Relaxed structures from a DFT study of Al(CH3)3 adsorbed on Al-terminated θ-CuAl2(001) precovered with 15.7 Al per nm²

They can include metastable forms and reference structures, such as a clean host or a free molecule. Learned potentials proposed many of the starting structures, and made any amorphous part.

A slab (Al88C3Cu24H9), relaxed in rev-vdW-DF2 with the first 48 atoms held:
124
Lattice="12.0884 0 0 0 12.0884 0 0 0 27.5" pbc="T T F"
Al 3.979 0.957 6
Al 10.023 0.957 6
Al 0.957 2.065 6
Al 7.001 2.065 6
Al 5.088 3.979 6
Al 11.132 3.979 6
Al 2.065 5.088 6
Al 8.11 5.088 6
Al 3.979 7.001 6
Al 10.023 7.001 6
Al 0.957 8.11 6
Al 7.001 8.11 6
Al 5.088 10.023 6
Al 11.132 10.023 6
Al 2.065 11.132 6
Al 8.11 11.132 6
Cu 0 0 7.218
Cu 6.044 0 7.218
Cu 3.022 3.022 7.218
Cu 9.066 3.022 7.218
Cu 0 6.044 7.218
Cu 6.044 6.044 7.218
Cu 3.022 9.066 7.218
Cu 9.066 9.066 7.218
Al 2.065 0.957 8.435
Al 8.11 0.957 8.435
Al 5.088 2.065 8.435
Al 11.132 2.065 8.435
Al 0.957 3.979 8.435
Al 7.001 3.979 8.435
Al 3.979 5.088 8.435
Al 10.023 5.088 8.435
Al 2.065 7.001 8.435
Al 8.11 7.001 8.435
Al 5.088 8.11 8.435
Al 11.132 8.11 8.435
Al 0.957 10.023 8.435
Al 7.001 10.023 8.435
Al 3.979 11.132 8.435
Al 10.023 11.132 8.435
Cu 0 0 9.653
Cu 6.044 0 9.653
Cu 3.022 3.022 9.653
Cu 9.066 3.022 9.653
Cu 0 6.044 9.653
Cu 6.044 6.044 9.653
Cu 3.022 9.066 9.653
Cu 9.066 9.066 9.653
Al 9.992 0.931 10.823
Al 3.96 0.964 10.775
Al 0.929 2.087 10.795
Al 7.007 2.058 10.817
Al 5.047 4.028 10.837
Al 11.14 3.96 10.816
Al 8.102 5.1 10.785
Al 10.008 6.984 10.772
Al 1.01 8.059 10.833
Al 6.994 8.128 10.832
Al 5.122 10.001 10.822
Al 11.127 10.026 10.809
Al 2.07 11.147 10.771
Al 2.084 5.109 10.852
Al 3.976 7.004 10.875
Al 8.107 11.135 10.857
Cu 6.065 0.003 12.148
Cu 9.051 3.017 12.114
Cu 2.988 3.058 12.12
Cu 0.015 5.999 12.121
Cu 6.018 6.07 12.132
Cu 3.06 9.063 12.143
Cu 9.086 9.105 12.135
Cu 12.047 12.07 12.124
Al 5.101 2.135 12.977
Al 6.973 3.954 13.02
Al 11.197 8.101 12.972
Al 0.922 9.963 12.967
Al 3.89 11.238 12.991
Al 11.089 2.072 13.147
Al 9.977 5.111 13.072
Al 8.099 7.031 13.098
Al 1.899 1.079 13.16
Al 0.959 4.006 13.308
Al 3.931 5.157 13.294
Al 2.049 6.994 13.348
Al 5.103 8.118 13.295
Al 7.068 10.074 13.297
Al 9.985 11.183 13.325
Al 8.127 0.999 13.352
Al 5.858 0.188 14.747
Al 3.15 2.878 14.76
Al 6.227 5.859 14.806
Al 11.837 6.126 14.804
Al 9.363 8.859 14.797
Al 2.883 9.294 14.756
Al 8.939 3.313 14.886
Al 0.245 11.756 14.884
Al 0.089 8.947 15.349
Al 3.05 0.064 15.36
Al 5.938 3.097 15.365
Al 10 0.901 15.503
Al 0.292 2.359 15.468
Al 9.058 6.067 15.475
Al 6.822 8.435 15.511
Al 7.863 10.896 15.949
Al 4.417 7.509 16.037
Al 1.481 4.545 16.183
Al 4.144 4.864 16.288
Al 1.796 7.2 16.312
Al 4.932 10.292 16.386
Al 7.611 1.442 16.505
Al 10.483 10.591 16.57
Al 3.231 11.93 18.019
H 4.888 1.833 18.334
H 1.456 10.05 18.323
H 3.208 2.362 18.542
H 5.866 10.077 18.481
C 4.799 10.372 18.493
H 0.766 11.644 18.703
C 3.913 1.541 18.755
C 1.669 11.018 18.803
H 4.217 9.514 18.858
H 4.812 11.151 19.282
H 4.023 1.481 19.852
H 1.826 10.835 19.88

A slab (Al88C3Cu24H9), relaxed in rev-vdW-DF2 with the first 48 atoms held:
124
Lattice="12.0884 0 0 0 12.0884 0 0 0 27.5" pbc="T T F"
Al 3.979 0.957 6
Al 10.023 0.957 6
Al 0.957 2.065 6
Al 7.001 2.065 6
Al 5.088 3.979 6
Al 11.132 3.979 6
Al 2.065 5.088 6
Al 8.11 5.088 6
Al 3.979 7.001 6
Al 10.023 7.001 6
Al 0.957 8.11 6
Al 7.001 8.11 6
Al 5.088 10.023 6
Al 11.132 10.023 6
Al 2.065 11.132 6
Al 8.11 11.132 6
Cu 0 0 7.218
Cu 6.044 0 7.218
Cu 3.022 3.022 7.218
Cu 9.066 3.022 7.218
Cu 0 6.044 7.218
Cu 6.044 6.044 7.218
Cu 3.022 9.066 7.218
Cu 9.066 9.066 7.218
Al 2.065 0.957 8.435
Al 8.11 0.957 8.435
Al 5.088 2.065 8.435
Al 11.132 2.065 8.435
Al 0.957 3.979 8.435
Al 7.001 3.979 8.435
Al 3.979 5.088 8.435
Al 10.023 5.088 8.435
Al 2.065 7.001 8.435
Al 8.11 7.001 8.435
Al 5.088 8.11 8.435
Al 11.132 8.11 8.435
Al 0.957 10.023 8.435
Al 7.001 10.023 8.435
Al 3.979 11.132 8.435
Al 10.023 11.132 8.435
Cu 0 0 9.653
Cu 6.044 0 9.653
Cu 3.022 3.022 9.653
Cu 9.066 3.022 9.653
Cu 0 6.044 9.653
Cu 6.044 6.044 9.653
Cu 3.022 9.066 9.653
Cu 9.066 9.066 9.653
Al 3.952 0.944 10.779
Al 9.992 0.925 10.811
Al 0.96 2.054 10.845
Al 7.003 2.066 10.802
Al 11.169 3.933 10.791
Al 5.039 4.033 10.837
Al 8.109 5.093 10.771
Al 10.02 6.986 10.768
Al 1.002 8.075 10.848
Al 6.972 8.145 10.816
Al 5.097 10.02 10.847
Al 11.121 10.026 10.817
Al 2.063 11.127 10.807
Al 2.092 5.094 10.86
Al 3.972 7.009 10.874
Al 8.108 11.129 10.864
Cu 6.078 0.028 12.132
Cu 2.983 3 12.124
Cu 9.056 2.99 12.114
Cu 0.031 5.997 12.119
Cu 6.014 6.089 12.146
Cu 9.067 9.099 12.148
Cu 12.046 12.079 12.072
Cu 3.016 9.054 12.169
Al 5.116 2.157 12.953
Al 6.985 3.966 13.005
Al 8.174 6.945 12.997
Al 11.204 8.119 12.962
Al 11.11 2.036 13.141
Al 10.044 5.032 13.066
Al 0.885 10.056 13.069
Al 3.928 11.205 13.059
Al 8.22 0.905 13.281
Al 1.887 0.956 13.254
Al 0.974 3.963 13.293
Al 3.932 5.084 13.294
Al 2.082 6.961 13.325
Al 5.106 8.149 13.296
Al 7.06 10.095 13.305
Al 10.146 11.117 13.407
Al 5.927 0.308 14.738
Al 3.18 2.771 14.775
Al 8.934 3.244 14.842
Al 6.258 5.889 14.767
Al 11.874 6.1 14.773
Al 9.245 8.825 14.757
Al 2.793 9.264 14.82
Al 0.392 2.255 15.439
Al 6.016 3.102 15.368
Al 9.098 6.011 15.41
Al 12.084 8.845 15.381
Al 0.523 11.603 15.357
Al 10.102 0.857 15.468
Al 5.334 9.906 15.485
Al 3.235 12.072 15.546
Al 4.449 7.421 15.995
Al 7.815 10.813 15.981
Al 1.49 4.486 16.156
Al 4.149 4.794 16.204
Al 1.794 7.142 16.321
Al 7.166 7.986 16.367
Al 7.703 1.407 16.508
Al 10.419 10.535 16.561
H 8.613 8.255 18.19
C 7.635 7.786 18.411
Al 5.362 7.95 18.5
H 5.462 10.568 18.624
H 7.822 6.735 18.674
H 3.845 9.964 19.036
C 4.923 9.762 19.149
H 5.489 5.444 19.202
H 7.346 8.333 19.332
C 5.013 6.353 19.605
H 3.931 6.154 19.674
H 5.162 9.85 20.223
H 5.387 6.502 20.632

A slab (Al88C3Cu24H9), relaxed in rev-vdW-DF2 with the first 48 atoms held:
124
Lattice="12.0884 0 0 0 12.0884 0 0 0 27.5" pbc="T T F"
Al 3.979 0.957 6
Al 10.023 0.957 6
Al 0.957 2.065 6
Al 7.001 2.065 6
Al 5.088 3.979 6
Al 11.132 3.979 6
Al 2.065 5.088 6
Al 8.11 5.088 6
Al 3.979 7.001 6
Al 10.023 7.001 6
Al 0.957 8.11 6
Al 7.001 8.11 6
Al 5.088 10.023 6
Al 11.132 10.023 6
Al 2.065 11.132 6
Al 8.11 11.132 6
Cu 0 0 7.218
Cu 6.044 0 7.218
Cu 3.022 3.022 7.218
Cu 9.066 3.022 7.218
Cu 0 6.044 7.218
Cu 6.044 6.044 7.218
Cu 3.022 9.066 7.218
Cu 9.066 9.066 7.218
Al 2.065 0.957 8.435
Al 8.11 0.957 8.435
Al 5.088 2.065 8.435
Al 11.132 2.065 8.435
Al 0.957 3.979 8.435
Al 7.001 3.979 8.435
Al 3.979 5.088 8.435
Al 10.023 5.088 8.435
Al 2.065 7.001 8.435
Al 8.11 7.001 8.435
Al 5.088 8.11 8.435
Al 11.132 8.11 8.435
Al 0.957 10.023 8.435
Al 7.001 10.023 8.435
Al 3.979 11.132 8.435
Al 10.023 11.132 8.435
Cu 0 0 9.653
Cu 6.044 0 9.653
Cu 3.022 3.022 9.653
Cu 9.066 3.022 9.653
Cu 0 6.044 9.653
Cu 6.044 6.044 9.653
Cu 3.022 9.066 9.653
Cu 9.066 9.066 9.653
Al 9.99 0.93 10.82
Al 3.964 0.968 10.781
Al 0.947 2.075 10.819
Al 7.008 2.059 10.817
Al 5.047 4.025 10.836
Al 11.154 3.955 10.806
Al 8.106 5.102 10.773
Al 10.014 6.993 10.771
Al 1.013 8.07 10.834
Al 6.987 8.132 10.824
Al 5.113 10.011 10.837
Al 11.13 10.03 10.811
Al 2.067 11.146 10.777
Al 2.086 5.105 10.853
Al 3.973 7.009 10.873
Al 8.105 11.133 10.861
Cu 2.995 3.047 12.128
Cu 9.063 3.02 12.107
Cu 0.029 6.005 12.12
Cu 6.013 6.065 12.12
Cu 3.046 9.077 12.144
Cu 9.088 9.116 12.148
Cu 12.051 12.083 12.111
Cu 6.069 0.004 12.157
Al 5.108 2.145 12.986
Al 6.986 3.956 13.008
Al 9.984 5.127 13.05
Al 11.219 8.113 12.959
Al 0.921 10.005 13.003
Al 3.859 11.275 12.998
Al 11.123 2.094 13.116
Al 8.099 7.026 13.079
Al 1.873 1.079 13.223
Al 8.14 0.992 13.334
Al 0.997 4.025 13.318
Al 3.915 5.144 13.293
Al 5.093 8.124 13.273
Al 7.051 10.07 13.307
Al 10.045 11.182 13.328
Al 2.059 7.023 13.356
Al 5.84 0.209 14.752
Al 3.171 2.838 14.813
Al 8.994 3.297 14.832
Al 6.209 5.851 14.77
Al 11.841 6.132 14.796
Al 9.39 8.848 14.794
Al 2.895 9.347 14.789
Al 0.363 11.704 15.073
Al 0.306 2.342 15.447
Al 5.94 3.134 15.371
Al 0.1 8.915 15.354
Al 3.099 0.053 15.485
Al 10.032 0.856 15.475
Al 9.056 6.045 15.46
Al 6.864 8.374 15.462
Al 7.881 10.911 15.891
Al 4.437 7.53 15.996
Al 1.469 4.538 16.171
Al 4.126 4.892 16.282
Al 1.821 7.188 16.319
Al 7.653 1.485 16.411
Al 5.085 10.247 16.409
Al 10.493 10.557 16.605
H 3.738 10.067 18.34
Al 7.098 10.185 18.391
H 6.786 7.566 18.491
C 4.764 10.467 18.456
H 4.673 11.523 18.748
H 8.476 8.031 18.763
C 7.432 8.321 18.967
H 5.124 9.889 19.331
H 6.998 0.511 19.394
C 7.525 11.662 19.633
H 8.605 11.882 19.625
H 7.28 8.243 20.058
H 7.254 11.379 20.665

A slab (Al88C3Cu24H9), relaxed in rev-vdW-DF2 with the first 48 atoms held:
124
Lattice="12.0884 0 0 0 12.0884 0 0 0 27.5" pbc="T T F"
Al 3.979 0.957 6
Al 10.023 0.957 6
Al 0.957 2.065 6
Al 7.001 2.065 6
Al 5.088 3.979 6
Al 11.132 3.979 6
Al 2.065 5.088 6
Al 8.11 5.088 6
Al 3.979 7.001 6
Al 10.023 7.001 6
Al 0.957 8.11 6
Al 7.001 8.11 6
Al 5.088 10.023 6
Al 11.132 10.023 6
Al 2.065 11.132 6
Al 8.11 11.132 6
Cu 0 0 7.218
Cu 6.044 0 7.218
Cu 3.022 3.022 7.218
Cu 9.066 3.022 7.218
Cu 0 6.044 7.218
Cu 6.044 6.044 7.218
Cu 3.022 9.066 7.218
Cu 9.066 9.066 7.218
Al 2.065 0.957 8.435
Al 8.11 0.957 8.435
Al 5.088 2.065 8.435
Al 11.132 2.065 8.435
Al 0.957 3.979 8.435
Al 7.001 3.979 8.435
Al 3.979 5.088 8.435
Al 10.023 5.088 8.435
Al 2.065 7.001 8.435
Al 8.11 7.001 8.435
Al 5.088 8.11 8.435
Al 11.132 8.11 8.435
Al 0.957 10.023 8.435
Al 7.001 10.023 8.435
Al 3.979 11.132 8.435
Al 10.023 11.132 8.435
Cu 0 0 9.653
Cu 6.044 0 9.653
Cu 3.022 3.022 9.653
Cu 9.066 3.022 9.653
Cu 0 6.044 9.653
Cu 6.044 6.044 9.653
Cu 3.022 9.066 9.653
Cu 9.066 9.066 9.653
Al 9.985 0.933 10.79
Al 3.957 0.954 10.798
Al 0.97 2.065 10.834
Al 7.004 2.078 10.816
Al 11.163 3.945 10.81
Al 5.05 4.03 10.836
Al 8.099 5.11 10.777
Al 10.002 6.996 10.779
Al 6.984 8.138 10.849
Al 11.152 10.011 10.789
Al 2.069 11.137 10.806
Al 2.079 5.088 10.866
Al 3.967 7.013 10.87
Al 1.007 8.071 10.851
Al 5.098 10.015 10.857
Al 8.087 11.123 10.872
Cu 12.071 0.021 12.021
Cu 2.984 2.99 12.133
Cu 9.082 3.016 12.12
Cu 0.007 6.006 12.123
Cu 6.007 6.09 12.134
Cu 9.069 9.114 12.138
Cu 6.08 0.024 12.173
Cu 2.992 9.064 12.17
Al 5.146 2.205 12.957
Al 9.928 5.173 13.005
Al 11.221 8.156 12.966
Al 11.147 2.054 13.092
Al 7.054 4.005 13.067
Al 0.884 10.155 13.144
Al 3.901 11.219 13.06
Al 10.058 11.253 13.107
Al 8.066 7.098 13.2
Al 1.839 0.966 13.301
Al 8.121 1.032 13.342
Al 0.994 3.988 13.311
Al 3.895 5.074 13.258
Al 2.059 6.957 13.3
Al 5.111 8.167 13.318
Al 7.081 10.096 13.408
Al 6.089 5.873 14.72
Al 5.882 0.368 14.79
Al 3.182 2.763 14.802
Al 11.848 6.11 14.761
Al 9.39 9.094 14.752
Al 2.816 9.185 14.787
Al 9.143 3.198 14.862
Al 10.04 0.606 15.397
Al 0.278 2.234 15.435
Al 5.982 3.167 15.401
Al 0.033 8.846 15.411
Al 9.158 5.901 15.486
Al 5.23 9.993 15.455
Al 0.538 11.579 15.526
Al 3.192 12.078 15.541
Al 7.345 7.88 15.871
Al 1.414 4.452 16.136
Al 7.759 10.815 16.13
Al 4.056 4.89 16.205
Al 1.883 7.083 16.249
Al 4.581 7.538 16.289
Al 7.725 1.47 16.464
Al 10.497 10.468 16.859
Al 6.212 9.404 18.017
H 4.358 11.264 18.318
H 8.079 7.63 18.74
C 10.514 10.2 18.819
C 4.905 10.562 18.965
H 10.235 9.165 19.067
C 7.254 8.189 19.204
H 11.521 10.394 19.219
H 9.804 10.878 19.317
H 4.165 9.939 19.493
H 6.567 7.457 19.66
H 5.452 11.153 19.72
H 7.677 8.806 20.015

A slab (Al88C3Cu24H9), relaxed in rev-vdW-DF2 with the first 48 atoms held:
124
Lattice="12.0884 0 0 0 12.0884 0 0 0 27.5" pbc="T T F"
Al 3.979 0.957 6
Al 10.023 0.957 6
Al 0.957 2.065 6
Al 7.001 2.065 6
Al 5.088 3.979 6
Al 11.132 3.979 6
Al 2.065 5.088 6
Al 8.11 5.088 6
Al 3.979 7.001 6
Al 10.023 7.001 6
Al 0.957 8.11 6
Al 7.001 8.11 6
Al 5.088 10.023 6
Al 11.132 10.023 6
Al 2.065 11.132 6
Al 8.11 11.132 6
Cu 0 0 7.218
Cu 6.044 0 7.218
Cu 3.022 3.022 7.218
Cu 9.066 3.022 7.218
Cu 0 6.044 7.218
Cu 6.044 6.044 7.218
Cu 3.022 9.066 7.218
Cu 9.066 9.066 7.218
Al 2.065 0.957 8.435
Al 8.11 0.957 8.435
Al 5.088 2.065 8.435
Al 11.132 2.065 8.435
Al 0.957 3.979 8.435
Al 7.001 3.979 8.435
Al 3.979 5.088 8.435
Al 10.023 5.088 8.435
Al 2.065 7.001 8.435
Al 8.11 7.001 8.435
Al 5.088 8.11 8.435
Al 11.132 8.11 8.435
Al 0.957 10.023 8.435
Al 7.001 10.023 8.435
Al 3.979 11.132 8.435
Al 10.023 11.132 8.435
Cu 0 0 9.653
Cu 6.044 0 9.653
Cu 3.022 3.022 9.653
Cu 9.066 3.022 9.653
Cu 0 6.044 9.653
Cu 6.044 6.044 9.653
Cu 3.022 9.066 9.653
Cu 9.066 9.066 9.653
Al 9.977 0.932 10.8
Al 3.952 0.965 10.778
Al 0.958 2.069 10.831
Al 6.998 2.063 10.819
Al 11.16 3.948 10.804
Al 5.04 4.024 10.843
Al 8.102 5.097 10.775
Al 10.016 6.991 10.779
Al 1.028 8.077 10.845
Al 6.985 8.131 10.825
Al 5.104 10.007 10.847
Al 11.149 10.021 10.795
Al 2.052 11.139 10.79
Al 2.088 5.102 10.861
Al 3.97 7.015 10.88
Al 8.105 11.126 10.865
Cu 12.028 0.009 12.056
Cu 2.983 3.02 12.139
Cu 9.058 3.012 12.106
Cu 0.028 6.013 12.12
Cu 6.009 6.063 12.123
Cu 9.106 9.098 12.147
Cu 3.026 9.092 12.172
Cu 6.056 12.082 12.159
Al 11.294 8.174 12.931
Al 5.112 2.141 12.991
Al 6.993 3.958 13.028
Al 9.981 5.123 13.034
Al 3.821 11.306 12.985
Al 11.11 2.07 13.104
Al 8.096 7.015 13.078
Al 0.938 10.158 13.136
Al 8.123 0.99 13.337
Al 1.775 1.057 13.3
Al 0.982 4.017 13.311
Al 3.916 5.131 13.285
Al 5.089 8.111 13.293
Al 7.055 10.046 13.276
Al 10.042 11.187 13.263
Al 2.068 7.02 13.356
Al 5.834 0.168 14.747
Al 3.157 2.838 14.794
Al 9.04 3.264 14.826
Al 6.206 5.856 14.782
Al 11.831 6.148 14.774
Al 9.418 8.821 14.761
Al 2.949 9.334 14.816
Al 10.067 0.777 15.426
Al 0.272 2.325 15.445
Al 5.938 3.122 15.389
Al 9.058 6.013 15.442
Al 0.121 8.887 15.37
Al 3.173 0.085 15.489
Al 6.87 8.4 15.474
Al 0.538 11.66 15.486
Al 7.875 10.897 15.841
Al 4.471 7.53 16.071
Al 1.435 4.52 16.157
Al 4.099 4.894 16.246
Al 1.844 7.148 16.309
Al 7.679 1.45 16.375
Al 5.113 10.246 16.548
Al 10.501 10.492 16.648
H 8.474 7.523 18.165
Al 8.436 10.138 18.388
C 4.683 10.619 18.454
H 3.605 10.479 18.63
H 4.945 11.654 18.724
C 8.142 8.255 18.918
H 7.075 8.061 19.122
H 5.229 9.934 19.122
H 8.615 0.477 19.346
C 8.276 11.587 19.719
H 8.695 8.046 19.85
H 7.231 11.698 20.053
H 8.881 11.336 20.607
